Relaxed surfaces of ZrTiTe4 (P2/m)

Miller indices refer to the conventional cell with roughly a = 6.8 Å, b = 3.9 Å, c = 6.9 Å, beta = 90.1°. A slab's termination, or an adsorbate's site, needn't be the most stable one. Unless it was free, the lattice is the bulk crystal's, which may come from another functional.

A (001) slab (8 Te, 2 Ti and 2 Zr atoms), relaxed in RPBE:
12
Lattice="3.8419 0 0 0 6.6752 0 0 0 25.1995" pbc="T T F"
Te 1.921 1.121 5.96
Te 0 4.325 6.017
Ti 1.921 3.277 7.791
Zr 0 6.614 7.792
Te 0 2.229 9.565
Te 1.921 5.432 9.623
Te 1.921 1.24 15.577
Te 0 4.442 15.634
Zr 0 0.057 17.408
Ti 1.921 3.395 17.408
Te 0 2.347 19.182
Te 1.921 5.55 19.239

A (001) slab with O added as an adsorbate (1 O, 16 Te, 4 Ti and 4 Zr atoms), relaxed in RPBE with the first 16 atoms held:
25
Lattice="-7.6838 0 0 -3.8419 -6.6752 0 0 0 25.1995" pbc="T T F"
Te -9.605 -5.554 4.71
Te -5.763 -5.554 4.71
Te -7.684 -2.35 4.767
Te -3.842 -2.35 4.767
Ti -9.605 -3.398 6.541
Ti -5.763 -3.398 6.541
Zr -7.684 -0.061 6.542
Zr -3.842 -0.061 6.542
Te -7.684 -4.446 8.315
Te -3.842 -4.446 8.315
Te -5.763 -1.244 8.373
Te -1.921 -1.244 8.373
Te -9.605 -5.435 14.327
Te -5.763 -5.435 14.327
Te -7.684 -2.233 14.384
Te -3.842 -2.233 14.384
Ti -5.85 -3.092 16.049
Ti -9.591 -3.389 16.159
Zr -3.766 -0.002 16.167
Zr -3.827 -6.225 16.403
O -2.878 -4.53 17.15
Te -1.942 -1.233 17.952
Te -5.833 -1.089 17.97
Te -7.866 -4.539 18.238
Te -5.115 -4.447 18.452

A (001) slab with O added as an adsorbate (1 O, 16 Te, 4 Ti and 4 Zr atoms), relaxed in RPBE with the first 16 atoms held:
25
Lattice="-7.6838 0 0 -3.8419 -6.6752 0 0 0 25.1995" pbc="T T F"
Te -9.605 -5.554 4.71
Te -5.763 -5.554 4.71
Te -7.684 -2.35 4.767
Te -3.842 -2.35 4.767
Ti -9.605 -3.398 6.541
Ti -5.763 -3.398 6.541
Zr -7.684 -0.061 6.542
Zr -3.842 -0.061 6.542
Te -7.684 -4.446 8.315
Te -3.842 -4.446 8.315
Te -5.763 -1.244 8.373
Te -1.921 -1.244 8.373
Te -9.605 -5.435 14.327
Te -5.763 -5.435 14.327
Te -7.684 -2.233 14.384
Te -3.842 -2.233 14.384
Ti -1.921 -3.081 16.024
Ti -5.763 -3.342 16.157
Zr -7.55 -6.323 16.363
Zr -3.976 -6.323 16.363
O -5.763 -4.952 17.093
Te -5.763 -1.222 17.882
Te -1.921 -1.207 18.036
Te -8.211 -4.39 18.4
Te -3.315 -4.39 18.4

A (001) slab (16 Te, 4 Ti and 4 Zr atoms), relaxed in RPBE with the first 16 atoms held:
24
Lattice="-7.6838 0 0 -3.8419 -6.6752 0 0 0 25.1995" pbc="T T F"
Te -9.605 -5.554 4.71
Te -5.763 -5.554 4.71
Te -7.684 -2.35 4.767
Te -3.842 -2.35 4.767
Ti -9.605 -3.398 6.541
Ti -5.763 -3.398 6.541
Zr -7.684 -0.061 6.542
Zr -3.842 -0.061 6.542
Te -7.684 -4.446 8.315
Te -3.842 -4.446 8.315
Te -5.763 -1.244 8.373
Te -1.921 -1.244 8.373
Te -9.605 -5.435 14.327
Te -5.763 -5.435 14.327
Te -7.684 -2.233 14.384
Te -3.842 -2.233 14.384
Zr -7.72 -6.624 16.16
Zr -3.842 -6.607 16.164
Ti -5.741 -3.316 16.164
Ti -1.887 -3.241 16.156
Te -7.68 -4.323 17.935
Te -3.856 -4.326 17.941
Te -5.757 -1.11 18
Te -1.915 -1.133 17.991
